Relaxed crystal structures

La16Rh15In8B (Imm2), relaxed in PBEsol:
{"group": "Imm2", "cell": {"a": 10.748, "b": 15.776, "c": 10.622}, "sites": [["B", "2a", 0, 0, 0.0993], ["Rh", "2a", 0, 0, 0.9087], ["Rh", "2b", 0, 0.5, 0.1366], ["Rh", "2b", 0, 0.5, 0.8699], ["Rh", "4d", 0, 0.2476, 0.1345], ["Rh", "4d", 0, 0.2502, 0.8656], ["Rh", "4c", 0.1337, 0, 0.4987], ["Rh", "4c", 0.3671, 0, -0.0011], ["Rh", "8e", 0.1332, 0.2471, 0.4999], ["In", "4c", 0.2565, 0, 0.2501], ["In", "4c", 0.252, 0, 0.7497], ["In", "8e", 0.2499, 0.2492, 0.25], ["La", "4d", 0, 0.1201, 0.3207], ["La", "4d", 0, 0.1264, 0.6692], ["La", "4d", 0, 0.3728, 0.3292], ["La", "4d", 0, 0.374, 0.6709], ["La", "8e", 0.1757, 0.1261, 0], ["La", "8e", 0.1707, 0.3749, -0.0001]]}

La16Rh15In8C (Imm2), relaxed in r2SCAN:
{"group": "Imm2", "cell": {"a": 10.922, "b": 15.888, "c": 10.729}, "sites": [["C", "2a", 0, 0, 0.0986], ["Rh", "2a", 0, 0, 0.9017], ["Rh", "2b", 0, 0.5, 0.1448], ["Rh", "2b", 0, 0.5, 0.8829], ["Rh", "4d", 0, 0.2471, 0.1353], ["Rh", "4d", 0, 0.2497, 0.8633], ["Rh", "4c", 0.1371, 0, 0.4919], ["Rh", "4c", 0.3656, 0, -0.002], ["Rh", "8e", 0.1346, 0.2462, 0.4992], ["In", "4c", 0.2666, 0, 0.2533], ["In", "4c", 0.2512, 0, 0.7482], ["In", "8e", 0.2502, 0.2499, 0.2511], ["La", "4d", 0, 0.1141, 0.3089], ["La", "4d", 0, 0.1263, 0.6643], ["La", "4d", 0, 0.3718, 0.3308], ["La", "4d", 0, 0.3717, 0.6727], ["La", "8e", 0.1714, 0.1212, 0.004], ["La", "8e", 0.172, 0.3731, 0]]}
